Relaxed structures from a DFT study of Al(C2H5)(acac) adsorbed on Al/Sc-terminated Al3Sc(111)

They can include metastable forms and reference structures, such as a clean host or a free molecule. Learned potentials proposed many of the starting structures, and made any amorphous part.

A slab (Al85C7H12O2Sc28), relaxed in rev-vdW-DF2 with the first 56 atoms held:
134
Lattice="15.3199 0 0 -7.66 13.2674 0 0 0 27.5" pbc="T T F"
Sc 0 0 6
Al 7.66 0 6
Al 2.736 0.948 6
Al 10.396 0.948 6
Sc 5.471 1.895 6
Al 13.131 1.895 6
Al 0.547 2.843 6
Al 8.207 2.843 6
Al 3.283 3.791 6
Sc 10.943 3.791 6
Al -1.641 4.738 6
Al 6.019 4.738 6
Sc 1.094 5.686 6
Al 8.754 5.686 6
Al -3.83 6.634 6
Al 3.83 6.634 6
Al -1.094 7.581 6
Sc 6.566 7.581 6
Al 1.641 8.529 6
Al 9.301 8.529 6
Sc -3.283 9.477 6
Al 4.377 9.477 6
Al -0.547 10.424 6
Al 7.113 10.424 6
Al -5.471 11.372 6
Sc 2.189 11.372 6
Al -2.736 12.32 6
Al 4.924 12.32 6
Al 6.019 0.316 8.364
Al 13.678 0.316 8.364
Al 1.094 1.264 8.364
Sc 8.754 1.264 8.364
Al 3.83 2.211 8.364
Al 11.49 2.211 8.364
Sc -1.094 3.159 8.364
Al 6.566 3.159 8.364
Al 1.641 4.107 8.364
Al 9.301 4.107 8.364
Sc 4.377 5.054 8.364
Al 12.037 5.054 8.364
Al -0.547 6.002 8.364
Al 7.113 6.002 8.364
Al 2.189 6.95 8.364
Sc 9.848 6.95 8.364
Al -2.736 7.897 8.364
Al 4.924 7.897 8.364
Sc 0 8.845 8.364
Al 7.66 8.845 8.364
Al -4.924 9.793 8.364
Al 2.736 9.793 8.364
Al -2.189 10.74 8.364
Sc 5.471 10.74 8.364
Al 0.547 11.688 8.364
Al 8.207 11.688 8.364
Sc -4.377 12.636 8.364
Al 3.283 12.636 8.364
Sc 12.04 0.618 10.702
Sc 2.187 2.527 10.725
Al 0.004 4.409 10.741
Sc 7.648 4.424 10.709
Al 0.545 7.279 10.746
Sc 3.278 8.217 10.728
Sc 8.757 10.108 10.719
Sc -1.087 12.024 10.718
Al 4.359 0.615 10.783
Al -0.555 1.6 10.772
Al 7.156 1.582 10.783
Al 9.849 2.517 10.797
Al 4.911 3.504 10.775
Al 12.601 3.456 10.792
Al 2.771 5.364 10.78
Al 10.378 5.37 10.787
Sc -2.203 6.3 10.798
Al 5.444 6.3 10.776
Al 8.246 7.258 10.788
Al -4.388 8.225 10.759
Al -1.615 9.17 10.783
Al 6.01 9.183 10.773
Al 1.072 10.089 10.783
Al 3.867 11.047 10.777
Al -3.826 11.086 10.775
Al 6.548 11.973 10.773
Al -5.981 12.946 10.773
Al 1.635 12.992 10.781
Sc 5.473 1.911 13.067
Sc 1.073 5.691 13.068
Sc 6.55 7.585 13.065
Al -1.038 7.702 13.099
Sc -3.271 9.52 13.127
Sc 2.202 11.386 13.063
Sc -7.65 13.256 13.056
Al 10.389 0.946 13.233
Al 13.163 1.835 13.18
Al 0.529 2.838 13.212
Al 8.21 2.824 13.234
Sc 10.996 3.795 13.177
Al 8.724 5.692 13.187
Al 9.286 8.537 13.223
Al -5.465 11.43 13.208
Al -2.741 12.359 13.249
Al 7.685 0.042 13.262
Al 2.745 0.944 13.268
Al 3.283 3.815 13.273
Al -1.65 4.658 13.251
Al 5.993 4.75 13.251
Al 3.82 6.617 13.264
Al 11.332 6.711 13.259
Al 1.629 8.548 13.259
Al 4.385 9.498 13.261
Al 7.096 10.427 13.26
Al -0.514 10.479 13.261
Al 4.937 12.299 13.259
C 12.369 4.94 15.094
O -3.473 6.3 15.072
H 10.358 3.96 15.275
Al -2.441 7.806 15.375
H -3.87 10.077 15.387
C -1.595 4.834 15.701
H -1.226 3.81 15.801
C 11.356 4.048 15.787
H 11.754 3.038 15.955
C -3.377 9.39 16.116
C -0.831 5.814 16.302
H 1.29 6.1 16.346
O -1.181 7.095 16.405
H -1.614 10.653 16.447
H -4.236 8.987 16.685
H 0.775 4.44 16.789
H 11.085 4.494 16.759
C 0.521 5.504 16.871
C -2.455 10.229 17.019
H -2.995 11.073 17.478
H -2.024 9.624 17.831
H 0.562 5.811 17.928

A slab (Al85C7H12O2Sc28), relaxed in rev-vdW-DF2 with the first 56 atoms held:
134
Lattice="15.3199 0 0 -7.66 13.2674 0 0 0 27.5" pbc="T T F"
Sc 0 0 6
Al 7.66 0 6
Al 2.736 0.948 6
Al 10.396 0.948 6
Sc 5.471 1.895 6
Al 13.131 1.895 6
Al 0.547 2.843 6
Al 8.207 2.843 6
Al 3.283 3.791 6
Sc 10.943 3.791 6
Al -1.641 4.738 6
Al 6.019 4.738 6
Sc 1.094 5.686 6
Al 8.754 5.686 6
Al -3.83 6.634 6
Al 3.83 6.634 6
Al -1.094 7.581 6
Sc 6.566 7.581 6
Al 1.641 8.529 6
Al 9.301 8.529 6
Sc -3.283 9.477 6
Al 4.377 9.477 6
Al -0.547 10.424 6
Al 7.113 10.424 6
Al -5.471 11.372 6
Sc 2.189 11.372 6
Al -2.736 12.32 6
Al 4.924 12.32 6
Al 6.019 0.316 8.364
Al 13.678 0.316 8.364
Al 1.094 1.264 8.364
Sc 8.754 1.264 8.364
Al 3.83 2.211 8.364
Al 11.49 2.211 8.364
Sc -1.094 3.159 8.364
Al 6.566 3.159 8.364
Al 1.641 4.107 8.364
Al 9.301 4.107 8.364
Sc 4.377 5.054 8.364
Al 12.037 5.054 8.364
Al -0.547 6.002 8.364
Al 7.113 6.002 8.364
Al 2.189 6.95 8.364
Sc 9.848 6.95 8.364
Al -2.736 7.897 8.364
Al 4.924 7.897 8.364
Sc 0 8.845 8.364
Al 7.66 8.845 8.364
Al -4.924 9.793 8.364
Al 2.736 9.793 8.364
Al -2.189 10.74 8.364
Sc 5.471 10.74 8.364
Al 0.547 11.688 8.364
Al 8.207 11.688 8.364
Sc -4.377 12.636 8.364
Al 3.283 12.636 8.364
Sc 12.044 0.627 10.738
Sc 2.189 2.53 10.728
Sc 7.661 4.407 10.709
Sc -2.186 6.326 10.732
Al -4.368 8.205 10.724
Sc 3.267 8.213 10.694
Sc -1.096 12.007 10.727
Al 6.544 12.004 10.748
Al 4.355 0.607 10.779
Al -0.554 1.626 10.754
Al 7.151 1.565 10.782
Al 9.842 2.499 10.769
Al 4.91 3.499 10.761
Al 12.619 3.474 10.776
Al -0.017 4.404 10.773
Al 2.771 5.362 10.77
Al 10.398 5.396 10.775
Al 5.478 6.332 10.814
Al 0.534 7.295 10.77
Al -1.591 9.163 10.759
Al 1.068 10.093 10.775
Sc 8.745 10.111 10.787
Al -3.836 11.089 10.754
Al 3.851 11.054 10.762
Al -5.988 12.957 10.755
Al 1.632 12.981 10.772
Al 8.226 7.264 10.877
Al 6.011 9.168 10.862
Sc 0.007 0.05 13.023
Sc -3.243 9.491 13.027
Sc 5.464 1.891 13.062
Sc 10.965 3.765 13.067
Al 5.933 4.683 13.139
Al 8.775 5.562 13.132
Sc 1.079 5.687 13.055
Al 3.776 6.579 13.137
Al 4.291 9.529 13.114
Sc 2.172 11.388 13.058
Al 8.219 2.798 13.236
Al -3.839 6.659 13.219
Al 9.432 8.549 13.185
Al -5.412 11.441 13.164
Al 4.939 12.316 13.241
Al 7.668 0.017 13.276
Al 2.742 0.944 13.266
Al 10.381 0.948 13.266
Al 13.153 1.921 13.258
Al 0.531 2.864 13.269
Al 3.277 3.805 13.273
Al -1.637 4.729 13.268
Al -1.074 7.606 13.264
Al 1.62 8.541 13.264
Al -0.536 10.413 13.267
Al 7.054 10.556 13.277
Al -2.745 12.334 13.269
Sc 6.534 7.58 13.391
O 8.297 8.364 14.721
C 7.416 9.502 15.119
O 6.527 6.628 15.536
Al 8.36 6.616 15.474
C 6.135 8.978 15.661
H 9.083 10.764 15.738
C 5.759 7.687 15.92
H 5.429 9.758 15.958
H 3.964 6.514 16.06
C 8.143 10.36 16.147
H 7.509 11.21 16.441
H 11.35 6.321 16.536
C 4.486 7.315 16.608
H 3.813 8.176 16.713
H -4.472 7.985 16.862
H 8.376 9.769 17.052
C 9.268 6.497 17.213
C 10.738 6.944 17.208
H 9.186 5.461 17.585
H 4.722 6.921 17.611
H 8.68 7.114 17.918
H 11.191 6.883 18.211

A slab (Al85C7H12O2Sc28), relaxed in rev-vdW-DF2 with the first 56 atoms held:
134
Lattice="15.3199 0 0 -7.66 13.2674 0 0 0 27.5" pbc="T T F"
Sc 0 0 6
Al 7.66 0 6
Al 2.736 0.948 6
Al 10.396 0.948 6
Sc 5.471 1.895 6
Al 13.131 1.895 6
Al 0.547 2.843 6
Al 8.207 2.843 6
Al 3.283 3.791 6
Sc 10.943 3.791 6
Al -1.641 4.738 6
Al 6.019 4.738 6
Sc 1.094 5.686 6
Al 8.754 5.686 6
Al -3.83 6.634 6
Al 3.83 6.634 6
Al -1.094 7.581 6
Sc 6.566 7.581 6
Al 1.641 8.529 6
Al 9.301 8.529 6
Sc -3.283 9.477 6
Al 4.377 9.477 6
Al -0.547 10.424 6
Al 7.113 10.424 6
Al -5.471 11.372 6
Sc 2.189 11.372 6
Al -2.736 12.32 6
Al 4.924 12.32 6
Al 6.019 0.316 8.364
Al 13.678 0.316 8.364
Al 1.094 1.264 8.364
Sc 8.754 1.264 8.364
Al 3.83 2.211 8.364
Al 11.49 2.211 8.364
Sc -1.094 3.159 8.364
Al 6.566 3.159 8.364
Al 1.641 4.107 8.364
Al 9.301 4.107 8.364
Sc 4.377 5.054 8.364
Al 12.037 5.054 8.364
Al -0.547 6.002 8.364
Al 7.113 6.002 8.364
Al 2.189 6.95 8.364
Sc 9.848 6.95 8.364
Al -2.736 7.897 8.364
Al 4.924 7.897 8.364
Sc 0 8.845 8.364
Al 7.66 8.845 8.364
Al -4.924 9.793 8.364
Al 2.736 9.793 8.364
Al -2.189 10.74 8.364
Sc 5.471 10.74 8.364
Al 0.547 11.688 8.364
Al 8.207 11.688 8.364
Sc -4.377 12.636 8.364
Al 3.283 12.636 8.364
Sc 12.038 0.627 10.73
Sc 2.191 2.534 10.724
Sc 7.656 4.423 10.71
Sc -2.198 6.318 10.742
Al -4.368 8.204 10.725
Sc 3.267 8.208 10.707
Al -3.812 11.083 10.742
Sc -1.088 12.008 10.717
Al 4.359 0.611 10.784
Al -0.556 1.601 10.775
Al 7.146 1.578 10.782
Al 9.828 2.502 10.774
Al 4.912 3.507 10.782
Al 12.613 3.47 10.784
Al -0.026 4.398 10.783
Al 2.766 5.364 10.785
Al 10.38 5.398 10.781
Al 5.456 6.308 10.789
Al 0.531 7.287 10.777
Al 8.242 7.275 10.828
Al -1.592 9.152 10.758
Al 6.017 9.173 10.789
Al 1.068 10.086 10.77
Sc 8.792 10.128 10.765
Al 3.858 11.044 10.779
Al 6.562 12.002 10.755
Al -5.985 12.963 10.787
Al 1.632 12.982 10.774
Sc -3.273 9.47 13.012
Sc 5.466 1.902 13.067
Sc 10.938 3.78 13.065
Sc 1.083 5.689 13.071
Sc 6.544 7.585 13.149
Al 7.036 10.482 13.108
Sc 2.159 11.377 13.056
Sc 7.63 13.266 13.095
Al 2.72 0.946 13.242
Al 13.123 1.928 13.243
Al 8.202 2.822 13.247
Al 8.76 5.65 13.213
Al 9.356 8.493 13.234
Al 4.309 9.499 13.187
Al -0.548 10.398 13.248
Al -2.726 12.324 13.203
Al 7.659 0.021 13.264
Al 10.366 0.952 13.269
Al 0.519 2.867 13.251
Al 3.283 3.808 13.267
Al -1.643 4.721 13.277
Al 5.986 4.733 13.266
Al 3.811 6.613 13.258
Al 11.45 6.642 13.269
Al -1.088 7.598 13.277
Al 1.606 8.532 13.253
Al 4.879 12.295 13.274
Al -5.362 11.47 13.418
O 7.75 8.99 14.242
O -5.499 11.183 15.436
Al 7.955 11.497 15.436
H 14.895 0.727 15.573
H -3.093 9.97 15.55
C 7.76 9.485 15.787
H 5.65 8.997 15.972
C -5.197 9.989 16.052
C 9.101 9.128 16.293
C 7.534 13.221 16.318
H 6.758 7.669 16.446
C -3.767 9.805 16.418
C 6.615 8.767 16.452
H 1.928 0.67 16.574
H 9.285 8.183 16.816
H -3.582 8.804 16.825
H 6.613 13.078 16.913
C 1.021 0.509 17.178
H -3.462 10.57 17.151
H 6.544 9.085 17.504
H 0.755 1.474 17.638
H -6.367 13.085 17.991

A slab (Al85C7H12O2Sc28), relaxed in rev-vdW-DF2 with the first 56 atoms held:
134
Lattice="15.3199 0 0 -7.66 13.2674 0 0 0 27.5" pbc="T T F"
Sc 0 0 6
Al 7.66 0 6
Al 2.736 0.948 6
Al 10.396 0.948 6
Sc 5.471 1.895 6
Al 13.131 1.895 6
Al 0.547 2.843 6
Al 8.207 2.843 6
Al 3.283 3.791 6
Sc 10.943 3.791 6
Al -1.641 4.738 6
Al 6.019 4.738 6
Sc 1.094 5.686 6
Al 8.754 5.686 6
Al -3.83 6.634 6
Al 3.83 6.634 6
Al -1.094 7.581 6
Sc 6.566 7.581 6
Al 1.641 8.529 6
Al 9.301 8.529 6
Sc -3.283 9.477 6
Al 4.377 9.477 6
Al -0.547 10.424 6
Al 7.113 10.424 6
Al -5.471 11.372 6
Sc 2.189 11.372 6
Al -2.736 12.32 6
Al 4.924 12.32 6
Al 6.019 0.316 8.364
Al 13.678 0.316 8.364
Al 1.094 1.264 8.364
Sc 8.754 1.264 8.364
Al 3.83 2.211 8.364
Al 11.49 2.211 8.364
Sc -1.094 3.159 8.364
Al 6.566 3.159 8.364
Al 1.641 4.107 8.364
Al 9.301 4.107 8.364
Sc 4.377 5.054 8.364
Al 12.037 5.054 8.364
Al -0.547 6.002 8.364
Al 7.113 6.002 8.364
Al 2.189 6.95 8.364
Sc 9.848 6.95 8.364
Al -2.736 7.897 8.364
Al 4.924 7.897 8.364
Sc 0 8.845 8.364
Al 7.66 8.845 8.364
Al -4.924 9.793 8.364
Al 2.736 9.793 8.364
Al -2.189 10.74 8.364
Sc 5.471 10.74 8.364
Al 0.547 11.688 8.364
Al 8.207 11.688 8.364
Sc -4.377 12.636 8.364
Al 3.283 12.636 8.364
Sc 12.041 0.637 10.73
Sc 2.192 2.529 10.726
Sc 7.667 4.428 10.737
Al 10.375 5.382 10.745
Al 0.561 7.273 10.722
Sc 3.282 8.208 10.73
Sc 8.739 10.12 10.695
Sc -1.089 12.023 10.707
Al 4.356 0.62 10.762
Al -0.556 1.618 10.776
Al 7.149 1.583 10.776
Al 9.822 2.492 10.759
Al 4.921 3.501 10.769
Al 12.614 3.468 10.756
Al -0.016 4.399 10.755
Al 2.786 5.355 10.758
Sc -2.199 6.325 10.786
Al 5.457 6.297 10.77
Al 8.226 7.264 10.762
Al 6 9.191 10.772
Al 1.09 10.086 10.777
Al -3.829 11.045 10.812
Al 3.864 11.051 10.78
Al 6.537 11.985 10.779
Al -5.981 12.954 10.772
Al 1.646 12.98 10.767
Al -4.39 8.214 10.864
Al -1.626 9.159 10.873
Sc 10.931 3.754 13.024
Sc 1.128 5.665 13.026
Sc 15.31 0.013 13.058
Sc 5.47 1.912 13.062
Sc 6.544 7.582 13.056
Al 9.204 8.523 13.11
Al -0.479 10.536 13.108
Sc 2.221 11.393 13.072
Al -5.5 11.453 13.136
Al -2.788 12.413 13.141
Al 7.684 0.043 13.239
Al -1.614 4.666 13.165
Al 8.764 5.697 13.244
Al -0.975 7.52 13.187
Al 1.631 8.516 13.231
Al 2.73 0.948 13.27
Al 10.377 0.955 13.264
Al 13.145 1.91 13.271
Al 0.539 2.843 13.268
Al 8.21 2.827 13.266
Al 3.302 3.81 13.266
Al 6.004 4.748 13.267
Al 11.382 6.548 13.28
Al 3.844 6.608 13.252
Al 4.384 9.495 13.274
Al 7.089 10.432 13.268
Al 4.936 12.307 13.27
Sc -3.306 9.497 13.395
O -1.954 8.117 14.724
C -3.207 7.407 15.12
Al -1.216 9.712 15.456
O -2.917 10.4 15.528
H -2.165 5.596 15.743
C -4.187 8.386 15.658
C -4.034 9.723 15.915
H 10.18 7.941 15.957
C -2.873 6.335 16.149
H -5.22 11.508 16.07
H 11.53 5.801 16.443
C -5.061 10.56 16.607
H 9.301 10.034 16.701
H -2.43 6.79 17.055
H 0.188 8.574 17.226
C -0.339 9.545 17.209
H 0.451 10.31 17.291
H -4.693 10.815 17.616
H -2.106 8.891 18.349
C -1.313 9.656 18.394
H -1.814 10.636 18.413
H -0.801 9.532 19.361
